Relaxed point defects in CdS2 (Pbca)

Each is one defect in a periodic cell, named by the atoms that it adds and removes. Nearby atoms may have rearranged, and its site needn't be the most stable one. Unless it was free, the lattice is the bulk crystal's, which may come from another functional.

One S vacancy (Cd24S47, charge -2), relaxed in r2SCAN+rVV10:
71
Lattice="6.3096 -6.3746 0 -6.3096 -6.3746 0 0 0 -19.0675" pbc="T T T"
Cd -0.143 -9.51 -19.039
Cd 3.187 -6.366 -19.025
Cd -3.22 -6.348 -19.044
S 2.384 -8.909 -18.669
S 0.549 -12.078 -18.588
S 0.624 -5.614 -18.516
S 2.458 -2.546 -18.493
Cd -0.466 -3.112 -17.788
S -0.622 -9.515 -16.381
S 3.793 -6.306 -16.414
S -2.479 -6.232 -16.437
Cd 3.665 -9.033 -16.153
Cd 0.103 -12.167 -15.895
Cd 0.064 -5.809 -15.884
Cd -3.148 -8.743 -15.84
S 0.703 -1.859 -15.45
S 0.74 -8.309 -15.376
S 2.557 -4.989 -15.357
S -3.673 -4.98 -15.312
S 3.788 -8.226 -13.387
S -0.554 -5.007 -13.356
S -0.545 -11.404 -13.324
S -2.449 -8.197 -13.23
Cd 0.118 -2.388 -13.034
Cd 3.175 -5.673 -12.855
Cd 0.123 -8.847 -12.837
Cd -3.15 -5.665 -12.798
S 2.622 -9.439 -12.173
S 0.643 -6.237 -12.184
S 2.589 -3.077 -12.179
S -5.675 -6.252 -12.139
S -0.56 -2.577 -10.174
S -0.561 -8.953 -10.132
S 3.76 -5.755 -10.128
S -2.547 -5.729 -10.099
Cd -3.139 -9.57 -9.581
Cd 0.002 -6.387 -9.576
Cd -3.111 -3.167 -9.562
Cd -0.005 -0.02 -9.552
S 0.62 -10.196 -8.959
S -3.741 -7.014 -8.99
S 2.56 -7.008 -8.99
S 0.603 -3.822 -8.986
S -2.562 -9.674 -6.94
S -0.615 -6.502 -6.945
S 5.704 -6.498 -6.926
S -2.578 -3.289 -6.919
Cd -0.043 -10.286 -6.286
Cd -3.158 -7.083 -6.328
Cd 3.153 -7.079 -6.327
Cd -0.034 -3.889 -6.34
S 0.573 -7.721 -5.761
S -3.772 -4.532 -5.765
S 2.537 -4.536 -5.799
S 0.582 -1.346 -5.743
S -2.587 -7.725 -3.785
S 3.721 -7.711 -3.789
S -0.633 -4.536 -3.824
S -0.673 -10.952 -3.748
Cd -3.217 -3.878 -3.151
Cd 3.012 -3.858 -3.182
Cd -0.018 -7.052 -3.148
Cd -0.03 -0.817 -3.06
S 0.521 -9.658 -2.64
S -3.799 -6.488 -2.644
S 2.536 -6.464 -2.629
S 0.505 -3.378 -2.531
S -2.606 -3.776 -0.605
S 3.684 -3.774 -0.569
S -0.628 -6.895 -0.511
S -0.6 -0.809 -0.42

One S vacancy (Cd24S47, charge -4), loosely relaxed in r2SCAN+rVV10:
71
Lattice="6.3096 -6.3746 0 -6.3096 -6.3746 0 0 0 -19.0675" pbc="T T T"
Cd -3.161 -6.279 -18.972
Cd 0.617 -11.199 -18.935
S 2.403 -8.944 -18.619
S 0.57 -5.613 -18.628
S -3.768 -8.881 -18.52
S -0.547 -9.297 -16.546
S 3.908 -6.181 -16.522
S -0.511 -3.029 -16.465
S -2.376 -6.198 -16.4
Cd 0.328 -11.88 -16.205
Cd 3.207 -8.768 -16.054
Cd 0.163 -5.617 -15.955
Cd -3.038 -8.785 -15.889
S 0.677 -1.732 -15.373
S 0.667 -8.152 -15.313
S 2.688 -4.986 -15.335
S -3.526 -4.925 -15.261
S -0.299 -11.323 -13.588
S 3.833 -8.205 -13.431
S -2.479 -8.15 -13.291
S -0.472 -4.994 -13.324
Cd 3.406 -5.576 -12.875
Cd 0.048 -2.39 -12.752
Cd 0.099 -8.807 -12.723
Cd -2.983 -5.582 -12.641
S -5.511 -6.199 -12.356
S 2.562 -3.026 -12.226
S 2.675 -9.349 -12.144
S 0.738 -6.204 -12.14
S 4.156 -5.793 -10.554
S -0.657 -8.961 -10.099
S -0.597 -2.495 -10.055
S -2.577 -5.606 -9.963
Cd -6.206 -6.269 -9.623
Cd 3.18 -3.7 -9.599
Cd 3.11 -9.035 -9.478
Cd -0.119 -6.449 -9.46
S -3.75 -7.102 -9.093
S 0.641 -10.132 -8.989
S 0.577 -3.847 -8.99
S 2.147 -6.928 -8.534
S -2.682 -9.734 -6.938
S 5.581 -6.51 -6.917
S -2.574 -3.343 -6.845
S -0.815 -6.525 -6.71
Cd -0.104 -10.305 -6.38
Cd -3.333 -7.142 -6.4
Cd -0.057 -3.961 -6.295
Cd 2.899 -7.139 -6.229
S -3.844 -4.569 -5.752
S 0.471 -1.348 -5.727
S 2.484 -4.502 -5.636
S 0.294 -7.81 -5.53
S 3.539 -7.778 -3.797
S -0.656 -10.937 -3.746
S -2.68 -7.735 -3.741
S -0.696 -4.581 -3.697
Cd -3.305 -3.974 -3.15
Cd -0.224 -0.748 -3.14
Cd 3.135 -3.874 -3.028
Cd -0.189 -7.184 -2.941
S 2.371 -6.483 -2.687
S -3.904 -6.543 -2.554
S 0.539 -3.292 -2.639
S 0.487 -9.868 -2.376
S 5.516 -6.911 -0.651
S -2.52 -3.723 -0.561
S -2.49 -10.176 -0.465
S -0.651 -7.089 -0.377
Cd 3.08 -6.399 -0.077
Cd -0.028 -2.918 -0.027

One S vacancy (Cd24S47, charge -1, atomic moments summing to 0.5 μB), relaxed in r2SCAN+rVV10:
71
Lattice="6.3096 -6.3746 0 -6.3096 -6.3746 0 0 0 -19.0675" pbc="T T T"
Cd -3.138 -6.321 -19.063
Cd -0.029 -9.474 -19.008
Cd 3.197 -6.3 -19.042
S 0.631 -12.041 -18.563
S -3.741 -8.899 -18.555
S 2.547 -8.875 -18.517
S 0.628 -5.645 -18.418
Cd -0.1 -3.038 -18.338
S -0.683 -9.535 -16.406
S -2.515 -6.255 -16.441
S 3.783 -6.28 -16.428
Cd 0.095 -12.259 -15.906
Cd -3.329 -8.788 -15.872
Cd 3.17 -8.831 -15.907
Cd 0.009 -5.799 -15.818
S 0.348 -2.115 -15.746
S 0.579 -8.319 -15.295
S -3.716 -4.997 -15.323
S 2.518 -5.031 -15.336
S -0.589 -11.464 -13.37
S 3.727 -8.255 -13.333
S -2.553 -8.248 -13.324
S -0.612 -5.058 -13.323
Cd 0.065 -2.466 -13.146
Cd -3.196 -5.705 -12.757
Cd 3.137 -5.671 -12.789
Cd 0.002 -8.924 -12.726
S -5.726 -6.361 -12.218
S 0.605 -6.299 -12.176
S 2.503 -3.086 -12.194
S 2.544 -9.485 -12.146
S -0.581 -2.597 -10.187
S -0.6 -8.95 -10.086
S -2.552 -5.754 -10.103
S 3.756 -5.748 -10.118
Cd 0.008 -6.374 -9.556
Cd 3.135 -3.203 -9.559
Cd -0.007 -0.062 -9.576
Cd -3.112 -3.181 -9.54
S 0.612 -10.237 -8.991
S -3.752 -7.023 -8.982
S 2.558 -7.01 -8.984
S 0.587 -3.82 -8.981
S -2.537 -9.66 -6.921
S -0.592 -6.474 -6.923
S 5.724 -6.485 -6.918
S -2.555 -3.278 -6.906
Cd -0.01 -10.282 -6.301
Cd -3.128 -7.063 -6.327
Cd 3.182 -7.068 -6.319
Cd -0.015 -3.878 -6.322
S 0.605 -7.716 -5.767
S 2.566 -4.522 -5.772
S -3.745 -4.518 -5.745
S 0.613 -1.337 -5.748
S -2.528 -7.68 -3.761
S 3.772 -7.695 -3.755
S -0.581 -4.5 -3.767
S -0.598 -10.907 -3.721
Cd 0.044 -7.036 -3.187
Cd 3.078 -3.832 -3.205
Cd -3.144 -3.852 -3.141
Cd 0.038 -0.757 -3.131
S 0.608 -9.625 -2.602
S -3.74 -6.437 -2.622
S 2.575 -6.446 -2.608
S 0.573 -3.32 -2.503
S -2.514 -10.149 -0.608
S -0.565 -6.9 -0.516
S -2.462 -3.746 -0.49
S -0.566 -0.677 -0.471

One interstitial Cd atom (Cd25S48, charge +2), relaxed in r2SCAN+rVV10:
73
Lattice="6.3096 -6.3746 0 -6.3096 -6.3746 0 0 0 -19.0675" pbc="T T T"
S 0.647 -5.708 -18.756
S 2.545 -8.899 -18.609
S -5.683 -5.747 -18.504
S 2.52 -2.58 -18.517
S -0.621 -9.5 -16.504
S -2.491 -6.28 -16.49
S 3.654 -6.197 -16.511
S -0.542 -2.97 -16.5
Cd 0.214 -5.916 -16.301
Cd 2.961 -8.685 -16.056
Cd -0.114 -12.081 -15.951
Cd -3.142 -8.876 -15.922
S 0.499 -8.263 -15.275
S -3.72 -5.046 -15.317
S 2.47 -5.02 -15.27
S 0.637 -1.77 -15.267
Cd -1.413 -4.192 -14.527
S -0.664 -11.384 -13.418
S 3.785 -8.295 -13.387
S -2.555 -8.184 -13.366
Cd -0.062 -8.942 -12.657
Cd 3.166 -5.619 -12.679
Cd -3.365 -5.827 -12.569
Cd 0.135 -2.23 -12.462
S -0.605 -4.881 -12.351
S 2.538 -9.484 -12.209
S 0.724 -6.437 -12.214
S 2.586 -3.029 -12.158
S -5.86 -6.088 -12.054
S -0.652 -9.003 -10.087
S -2.555 -5.848 -10.075
S 3.761 -5.75 -10.09
S -0.635 -2.431 -9.935
Cd 0.054 -6.516 -9.498
Cd -3.145 -3.27 -9.546
Cd 3.095 -3.229 -9.447
Cd -0.024 -12.695 -9.307
S 0.555 -3.88 -9.058
S 0.623 -10.176 -8.956
S 2.58 -7.055 -8.999
S -3.802 -7.045 -8.931
S -2.536 -9.682 -6.901
S -0.605 -6.5 -6.936
S -2.55 -3.318 -6.941
S 5.672 -6.433 -6.797
Cd -0.013 -3.914 -6.383
Cd 0.004 -10.242 -6.294
Cd -3.135 -7.088 -6.32
Cd 3.157 -7.121 -6.341
S 0.608 -7.724 -5.787
S 2.543 -4.561 -5.803
S -3.748 -4.549 -5.783
S 0.607 -1.377 -5.804
S -0.587 -10.915 -3.756
S -2.546 -7.731 -3.783
S 3.771 -7.744 -3.779
S -0.598 -4.548 -3.811
Cd 0.013 -7.091 -3.263
Cd 3.162 -3.905 -3.285
Cd 0.027 -0.704 -3.284
Cd -3.145 -3.909 -3.245
S -3.76 -6.487 -2.658
S 2.55 -6.477 -2.69
S 0.632 -3.281 -2.732
S 0.637 -9.669 -2.647
S -0.628 -7.044 -0.62
S -2.542 -3.856 -0.551
S 3.746 -3.8 -0.593
S -0.556 -0.637 -0.574
Cd 3.24 -6.378 -0.167
Cd 0.003 -3.187 -0.223
Cd -0.01 -9.61 -0.1
Cd -3.171 -6.428 -0.084

One interstitial Cd atom (Cd25S48, charge -2), loosely relaxed in r2SCAN+rVV10:
73
Lattice="6.3096 -6.3746 0 -6.3096 -6.3746 0 0 0 -19.0675" pbc="T T T"
Cd 0.019 -9.625 -18.928
Cd 3.307 -6.631 -18.92
S 0.822 -5.692 -18.856
S 2.547 -2.601 -18.693
S -5.605 -5.786 -18.477
S 2.085 -8.586 -17.861
Cd -3.079 -4.3 -17.359
S -2.138 -6.524 -16.955
S -0.59 -3.002 -16.574
S -0.814 -9.455 -16.227
S 3.833 -6.213 -16.238
Cd 0.094 -5.571 -16.199
Cd -3.259 -8.632 -15.935
Cd 0.038 -11.929 -15.736
Cd 2.565 -8.446 -15.351
S 2.499 -4.927 -15.294
S 0.559 -1.806 -15.316
S 0.043 -8.032 -15.003
S -4.081 -4.606 -14.92
S -0.689 -4.992 -13.36
S -2.655 -8.183 -13.208
S -0.777 -11.398 -13.103
S 3.662 -8.083 -13.055
Cd -3.247 -5.614 -12.781
Cd -0.096 -2.512 -12.816
Cd 2.966 -5.508 -12.686
Cd -0.061 -8.943 -12.589
S 0.5 -6.21 -12.17
S -5.806 -6.318 -12.126
S 2.39 -2.979 -12.059
S 2.488 -9.35 -11.924
S -2.597 -5.723 -10.092
S -0.626 -2.584 -10.072
S -0.631 -8.89 -9.998
S 3.723 -5.728 -10.049
Cd -0.036 -6.328 -9.578
Cd -0.018 -0.039 -9.576
Cd 3.132 -3.179 -9.519
Cd 3.159 -9.524 -9.427
S 0.589 -10.224 -8.989
S 0.597 -3.833 -8.967
S -3.762 -6.995 -8.943
S 2.514 -6.956 -8.902
S 5.766 -6.515 -6.972
S -2.488 -9.716 -6.947
S -0.566 -6.519 -6.944
S -2.501 -3.318 -6.899
Cd 0.038 -10.33 -6.356
Cd 0.052 -3.925 -6.364
Cd -3.076 -7.125 -6.335
Cd 3.241 -7.053 -6.338
S 0.665 -7.784 -5.866
S -3.695 -4.57 -5.763
S 2.623 -4.55 -5.772
S 0.665 -1.384 -5.847
S -2.442 -7.851 -3.857
S 3.877 -7.793 -3.881
S -0.444 -4.604 -3.901
S -0.501 -10.991 -3.839
Cd 0.211 -7.144 -3.345
Cd -3.063 -3.944 -3.201
Cd 0.069 -0.768 -3.248
Cd 3.289 -4.037 -3.137
S -3.699 -6.597 -2.792
S 0.763 -3.319 -2.826
S 0.679 -9.778 -2.642
S 2.732 -6.616 -2.623
S -0.24 -7.134 -0.807
S -2.297 -4.001 -0.83
S -0.532 -0.588 -0.599
S 3.853 -3.953 -0.512
Cd -2.743 -6.584 -0.381
Cd 0.013 -3.198 -0.222

One interstitial Cd atom (Cd25S48, charge -4), loosely relaxed in r2SCAN+rVV10:
73
Lattice="6.3096 -6.3746 0 -6.3096 -6.3746 0 0 0 -19.0675" pbc="T T T"
Cd -3.61 -6.582 -19.063
Cd -0.276 -8.58 -18.836
Cd 3.314 -6.078 -18.841
S 0.397 -11.872 -18.738
S 2.222 -2.701 -18.484
S 1.009 -6.088 -17.882
S -0.954 -2.484 -17.511
Cd 2.914 -8.827 -16.675
S -2.379 -6.184 -16.621
S -0.569 -9.49 -16.396
S 3.996 -6.331 -16.164
Cd 0.226 -12.321 -16.144
Cd -3.093 -8.721 -15.925
S -3.665 -4.897 -15.617
Cd 0.536 -5.945 -15.46
Cd -0.812 -3.174 -15.27
S 0.773 -8.511 -15.156
S 2.95 -4.929 -15.043
S 1.118 -1.525 -14.815
S -0.573 -4.825 -13.549
S 3.991 -8.222 -13.215
S -0.448 -11.416 -13.13
S -2.243 -8.212 -13.085
Cd -2.978 -5.715 -13.093
Cd 0.288 -8.965 -12.489
Cd 3.297 -5.756 -12.526
Cd 0.282 -2.274 -12.479
S 2.891 -9.64 -12.186
S 2.757 -3.082 -12.07
S 1.067 -6.663 -11.852
S -5.427 -6.037 -11.89
S -2.471 -5.774 -10.03
S -0.511 -2.529 -9.973
S -0.583 -9.049 -9.915
S 3.887 -5.762 -9.846
Cd 0.102 -6.43 -9.595
Cd -3.09 -3.226 -9.581
Cd 3.167 -3.227 -9.494
Cd -6.198 -6.317 -9.399
S -3.683 -7.041 -8.928
S 0.645 -3.857 -8.892
S 0.7 -10.167 -8.755
S 2.682 -7.09 -8.823
S -0.62 -6.511 -6.964
S -2.631 -9.717 -6.887
S 5.653 -6.526 -6.866
S -2.599 -3.319 -6.894
Cd -3.163 -7.114 -6.352
Cd -0.067 -3.917 -6.295
Cd -0.114 -10.28 -6.25
Cd 3.123 -7.092 -6.241
S -3.807 -4.589 -5.792
S 0.522 -7.726 -5.738
S 2.48 -4.562 -5.726
S 0.542 -1.396 -5.739
S -2.85 -7.825 -3.884
S -0.847 -10.856 -3.836
S -0.754 -4.518 -3.837
S 3.556 -7.706 -3.721
Cd -3.404 -3.929 -3.268
Cd -0.202 -7.152 -3.247
Cd -0.218 -0.665 -3.242
Cd 2.914 -3.879 -3.034
S -4.049 -6.536 -2.817
S 0.366 -9.697 -2.624
S 2.337 -6.413 -2.648
S 0.337 -3.391 -2.474
S -1.279 -6.678 -1.033
S -3.006 -3.976 -0.763
S 5.548 -6.835 -0.735
S -2.539 -9.988 -0.475
S 2.265 -8.707 -0.079
Cd -0.405 -4.368 -0.033

One interstitial Cd atom (Cd25S48, charge +1, atomic moments summing to 0.6 μB), relaxed in r2SCAN+rVV10:
73
Lattice="6.3096 -6.3746 0 -6.3096 -6.3746 0 0 0 -19.0675" pbc="T T T"
S 0.617 -5.714 -18.664
S 0.592 -12.135 -18.567
S 2.526 -8.909 -18.625
S 2.53 -2.585 -18.558
S -2.621 -6.347 -16.559
S -0.616 -2.792 -16.595
S -0.627 -9.532 -16.507
S 3.734 -6.22 -16.505
Cd 0.135 -5.936 -16.171
Cd 3.027 -8.721 -16.054
Cd -0.038 -12.06 -15.94
Cd -3.177 -8.892 -15.925
S -3.715 -5.045 -15.351
S 0.55 -8.333 -15.298
S 2.517 -5.024 -15.317
S 0.606 -1.761 -15.266
Cd -1.281 -4.284 -14.515
S -0.657 -11.387 -13.376
S 3.794 -8.302 -13.38
S -2.552 -8.186 -13.366
Cd -0.047 -8.92 -12.69
Cd 3.143 -5.621 -12.734
Cd -3.314 -5.799 -12.618
Cd 0.121 -2.25 -12.514
S 2.546 -9.489 -12.206
S 0.708 -6.413 -12.195
S 2.585 -3.026 -12.153
S -5.815 -6.111 -12.058
S -0.626 -4.85 -12.142
S -0.637 -8.996 -10.085
S -2.556 -5.883 -10.069
S 3.755 -5.746 -10.103
S -0.624 -2.417 -9.915
Cd -3.12 -3.294 -9.568
Cd 0.072 -6.504 -9.496
Cd 3.105 -3.215 -9.468
Cd -0.032 -12.678 -9.335
S 0.636 -10.172 -8.953
S 2.597 -7.059 -8.995
S 0.564 -3.857 -9.022
S -3.824 -7.052 -8.904
S -2.534 -9.687 -6.906
S -0.6 -6.498 -6.933
S -2.553 -3.321 -6.945
S 5.675 -6.431 -6.802
Cd -0.014 -3.907 -6.377
Cd 0.008 -10.235 -6.303
Cd -3.134 -7.088 -6.325
Cd 3.16 -7.119 -6.348
S 0.609 -7.718 -5.776
S 2.546 -4.56 -5.801
S -3.746 -4.547 -5.776
S 0.601 -1.371 -5.792
S -0.59 -10.906 -3.778
S -2.542 -7.733 -3.794
S 3.76 -7.742 -3.79
S -0.602 -4.547 -3.815
Cd 3.151 -3.907 -3.277
Cd 0.021 -0.701 -3.278
Cd 0.014 -7.081 -3.233
Cd -3.152 -3.899 -3.23
S 0.622 -9.665 -2.652
S -3.759 -6.484 -2.679
S 2.55 -6.478 -2.683
S 0.622 -3.291 -2.715
S -0.627 -7.033 -0.6
S -2.542 -3.849 -0.57
S 3.747 -3.822 -0.62
S -0.601 -0.625 -0.649
Cd 0.008 -3.165 -0.169
Cd -0.022 -9.607 -0.084
Cd -3.197 -6.414 -0.097
Cd 3.195 -6.372 -0.106

One interstitial S atom (Cd24S49, charge -2), relaxed in r2SCAN+rVV10:
73
Lattice="6.3096 -6.3746 0 -6.3096 -6.3746 0 0 0 -19.0675" pbc="T T T"
S 2.48 -2.693 -18.703
S 2.464 -9.04 -18.589
S 0.569 -5.945 -18.578
S -5.741 -5.821 -18.593
S -0.553 -9.25 -16.719
S 3.935 -6.197 -16.562
S -0.759 -3.505 -16.491
S -2.689 -6.296 -16.439
S 0.706 -2.064 -16.32
Cd -0.074 -6.126 -15.95
Cd -2.875 -8.937 -15.945
Cd 3.198 -8.716 -15.915
Cd -0.071 -11.465 -15.643
S 2.616 -4.941 -15.569
S -3.704 -4.878 -15.312
S 1.253 -7.736 -14.644
S 0.491 -1.104 -14.558
S -2.577 -8.188 -13.289
S -0.628 -5.076 -13.247
S 4.014 -8.306 -13.07
Cd 2.878 -5.959 -13.141
S -0.747 -11.154 -13.015
Cd -3.222 -5.636 -12.774
Cd 0.035 -8.686 -12.652
Cd 0.124 -2.676 -12.515
S 2.621 -3.204 -12.216
S 2.616 -9.463 -12.063
S -5.738 -6.031 -12.023
S 0.542 -6.1 -11.871
S 3.676 -5.834 -10.142
S -0.608 -8.89 -9.957
S -2.613 -5.817 -10.033
S -0.601 -2.592 -9.965
Cd 3.181 -3.295 -9.625
Cd 6.212 -6.352 -9.529
Cd -3.199 -3.249 -9.539
Cd -0.076 -6.329 -9.357
S -3.838 -7.124 -8.992
S 0.56 -10.214 -8.876
S 2.51 -7.055 -8.938
S 0.63 -3.791 -8.817
S -2.612 -9.773 -6.935
S 5.659 -6.551 -6.891
S -2.622 -3.377 -6.917
S -0.685 -6.522 -6.818
Cd -3.23 -7.191 -6.393
Cd 3.131 -7.156 -6.356
Cd -0.09 -10.332 -6.3
Cd -0.1 -3.902 -6.278
S 0.55 -7.793 -5.752
S -3.821 -4.631 -5.787
S 2.485 -4.625 -5.79
S 0.538 -1.392 -5.712
S -0.67 -11.025 -3.795
S -2.624 -7.809 -3.839
S 3.691 -7.841 -3.827
S -0.695 -4.642 -3.813
Cd 3.035 -3.972 -3.291
Cd -0.032 -7.17 -3.213
Cd -3.27 -3.989 -3.22
Cd -0.063 -0.808 -3.139
S 0.515 -9.767 -2.656
S -3.817 -6.576 -2.68
S 2.508 -6.598 -2.67
S 0.502 -3.42 -2.651
S 3.632 -3.975 -0.763
S -0.702 -7.093 -0.667
S -2.623 -3.915 -0.636
S -0.612 -0.806 -0.548
Cd -0.201 -9.736 -0.056
Cd -3.246 -6.474 -0.021
Cd 3.158 -6.516 -0.024
Cd -0.088 -3.421 -0.028

One interstitial S atom (Cd24S49, charge -4), loosely relaxed in r2SCAN+rVV10:
73
Lattice="6.3096 -6.3746 0 -6.3096 -6.3746 0 0 0 -19.0675" pbc="T T T"
Cd -0.236 -9.561 -19.028
Cd 2.978 -6.387 -18.994
S 0.471 -12.121 -18.777
S 2.483 -2.704 -18.704
S 2.377 -8.922 -18.613
S 0.413 -5.744 -18.532
S -3.254 -6.631 -16.681
S 4.015 -6.036 -16.598
S -0.803 -3.006 -16.598
S -0.804 -9.5 -16.504
Cd 0.473 -12.25 -16.018
Cd -1.036 -5.611 -15.987
Cd 3.138 -8.299 -15.926
Cd -3.394 -9.053 -15.829
S 0.177 -7.86 -15.673
S 2.454 -5.163 -15.313
S 0.343 -1.991 -15.201
S 2.001 -10.309 -15.03
S -2.638 -4.665 -14.13
S 0.386 -4.862 -13.729
S -0.499 -11.553 -13.343
S -2.457 -8.428 -13.282
Cd 0.249 -9.01 -13.21
S 3.843 -8.113 -12.993
Cd 3.392 -5.591 -12.557
S 0.932 -6.446 -12.52
Cd -3.337 -6.197 -12.308
S -5.805 -6.481 -12.07
Cd -0.494 -3.116 -12.143
S 2.637 -3.143 -11.999
S 2.393 -8.897 -11.751
S -1.648 -5.184 -10.836
S -0.531 -8.901 -10.142
Cd 0.253 -6.399 -9.75
S 3.868 -5.559 -9.812
S -0.566 -2.377 -9.604
Cd -3.093 -9.162 -9.463
Cd -3.087 -3.662 -9.494
Cd -6.157 -6.267 -9.4
S 0.639 -10.066 -8.891
S 2.649 -6.971 -8.904
S -3.723 -6.752 -8.858
S 0.776 -3.754 -8.846
S -0.644 -6.577 -7.005
S -2.588 -3.344 -6.906
S -2.538 -9.625 -6.811
S 5.662 -6.432 -6.775
Cd -3.302 -7.062 -6.419
Cd 3.143 -7.083 -6.381
Cd -0.058 -4.005 -6.393
Cd -0.018 -10.234 -6.306
S 0.589 -7.7 -5.771
S 2.538 -4.539 -5.764
S -3.779 -4.525 -5.693
S 0.493 -1.39 -5.687
S -0.642 -10.926 -3.783
S 3.661 -7.77 -3.826
S -2.636 -7.719 -3.838
S -0.701 -4.567 -3.844
Cd -0.04 -7.094 -3.27
Cd 3.052 -3.906 -3.295
Cd -0.075 -0.739 -3.21
Cd -3.268 -3.883 -3.148
S -3.827 -6.501 -2.66
S 2.478 -6.524 -2.675
S 0.505 -3.364 -2.671
S 0.497 -9.668 -2.602
S 3.638 -3.983 -0.766
S 5.521 -7.056 -0.689
S -0.688 -7.008 -0.686
S -2.657 -3.818 -0.57
Cd -3.228 -6.473 -0.077
Cd -0.047 -3.183 -0.038

One interstitial S atom (Cd24S49, charge -3, atomic moments summing to 0.7 μB), relaxed in r2SCAN+rVV10:
73
Lattice="6.3096 -6.3746 0 -6.3096 -6.3746 0 0 0 -19.0675" pbc="T T T"
Cd -0.217 -9.582 -19.042
S 0.504 -12.14 -18.72
S 2.383 -8.892 -18.704
S 2.448 -2.688 -18.665
S 0.453 -5.749 -18.527
S -3.162 -6.56 -16.587
S 3.971 -6.066 -16.618
S -0.785 -2.986 -16.611
S -0.766 -9.524 -16.499
Cd 3.082 -8.384 -16.161
Cd 0.429 -12.233 -15.994
Cd -0.867 -5.598 -16.047
Cd -3.375 -9.022 -15.86
S 0.203 -7.915 -15.615
S 2.49 -5.15 -15.375
S 0.346 -1.966 -15.205
S 1.984 -10.292 -14.975
S -2.616 -4.585 -14.171
S 0.321 -4.856 -13.732
S -0.538 -11.57 -13.354
S -2.514 -8.4 -13.28
Cd 0.148 -8.993 -13.105
S 3.823 -8.238 -12.981
Cd 3.362 -5.653 -12.598
S 0.918 -6.424 -12.54
Cd -3.32 -6.144 -12.314
S -5.794 -6.451 -12.073
Cd -0.39 -3.056 -12.08
S 2.629 -3.17 -12.01
S 2.362 -8.901 -11.712
S -1.618 -5.154 -10.859
S -0.554 -8.891 -10.142
S 3.841 -5.591 -9.867
Cd 0.205 -6.394 -9.663
S -0.593 -2.368 -9.562
Cd -3.117 -9.184 -9.457
Cd -3.114 -3.743 -9.462
Cd -6.175 -6.271 -9.368
S 0.607 -10.072 -8.897
S 2.632 -6.986 -8.928
S -3.724 -6.749 -8.893
S 0.761 -3.747 -8.829
S -0.653 -6.571 -6.987
S -2.595 -3.35 -6.905
S -2.541 -9.634 -6.828
S 5.654 -6.42 -6.76
Cd -3.313 -7.07 -6.438
Cd 3.144 -7.098 -6.386
Cd -0.059 -3.997 -6.366
Cd -0.023 -10.228 -6.289
S 0.593 -7.701 -5.772
S 2.538 -4.548 -5.779
S -3.788 -4.535 -5.697
S 0.495 -1.385 -5.692
S -0.64 -10.925 -3.769
S 3.667 -7.77 -3.801
S -2.636 -7.715 -3.845
S -0.693 -4.573 -3.829
Cd -0.052 -7.11 -3.265
Cd 3.066 -3.893 -3.314
Cd -3.255 -3.908 -3.157
Cd -0.059 -0.729 -3.213
S 2.471 -6.494 -2.696
S 0.52 -3.357 -2.678
S 0.514 -9.675 -2.594
S -3.814 -6.517 -2.633
S 3.642 -3.903 -0.753
S -0.675 -7.013 -0.658
S 5.552 -7.046 -0.671
S -2.649 -3.859 -0.559
Cd -0.067 -3.199 -0.08
Cd -3.208 -6.502 -0.019
Cd 3.018 -6.34 -0.019

Cd in place of one S atom (Cd25S47, charge +2), relaxed in r2SCAN+rVV10:
72
Lattice="6.3096 -6.3746 0 -6.3096 -6.3746 0 0 0 -19.0675" pbc="T T T"
Cd -0.02 -9.58 -19.034
S -3.766 -8.926 -18.517
S 2.928 -8.973 -18.355
S -5.606 -5.698 -18.449
S 0.62 -5.743 -18.382
Cd -1.054 -2.126 -17.254
S -0.711 -9.514 -16.461
S -2.513 -6.117 -16.472
S 3.664 -6.244 -16.439
Cd -3.249 -8.741 -15.849
Cd 0.075 -12.045 -15.74
Cd -0.038 -5.719 -15.725
Cd 2.816 -8.734 -15.538
S 0.486 -1.914 -15.417
S 2.467 -4.989 -15.301
S 0.361 -8.249 -15.229
S -3.707 -4.95 -15.25
S -0.652 -11.411 -13.293
S -2.585 -8.206 -13.326
S -0.656 -4.986 -13.284
S 3.722 -8.185 -13.217
Cd 0.009 -2.462 -12.765
Cd -3.21 -5.697 -12.66
Cd 3.079 -5.617 -12.678
Cd -0.065 -8.904 -12.601
S -5.754 -6.291 -12.171
S 0.558 -6.282 -12.21
S 2.51 -3.048 -12.168
S 2.505 -9.46 -12.126
S -2.551 -5.732 -10.077
S 3.751 -5.716 -10.085
S -0.62 -2.547 -10.111
S -0.633 -8.909 -10.039
Cd 0.01 -6.369 -9.552
Cd 3.158 -9.549 -9.51
Cd 6.295 -6.386 -9.528
Cd 3.126 -3.18 -9.513
S 0.605 -10.204 -9.001
S -3.767 -7.001 -8.98
S 2.545 -6.997 -8.991
S 0.589 -3.831 -9.025
S -2.531 -9.657 -6.903
S -0.581 -6.49 -6.918
S 5.707 -6.445 -6.911
S -2.548 -3.267 -6.896
Cd 0.002 -10.251 -6.37
Cd -3.107 -7.067 -6.358
Cd 3.18 -7.065 -6.355
Cd -0.012 -3.905 -6.409
S 0.622 -7.728 -5.769
S -3.752 -4.528 -5.776
S 2.564 -4.536 -5.786
S 0.623 -1.353 -5.842
S -2.525 -7.695 -3.763
S -0.591 -4.557 -3.817
S -0.52 -10.889 -3.696
S 3.805 -7.7 -3.739
Cd 0.057 -0.676 -3.361
Cd -3.159 -3.884 -3.284
Cd 3.248 -3.912 -3.304
Cd 0.051 -7.09 -3.245
S 0.696 -3.243 -2.87
S -3.753 -6.481 -2.61
S 2.591 -6.476 -2.587
S 0.663 -9.628 -2.549
S -2.537 -10.146 -0.593
S -2.396 -3.858 -0.64
S -0.51 -7.028 -0.487
Cd 0.274 -3.47 -0.446
S -0.52 -0.688 -0.353
Cd -3.081 -6.393 -0.045
Cd 3.164 -6.284 -0.024
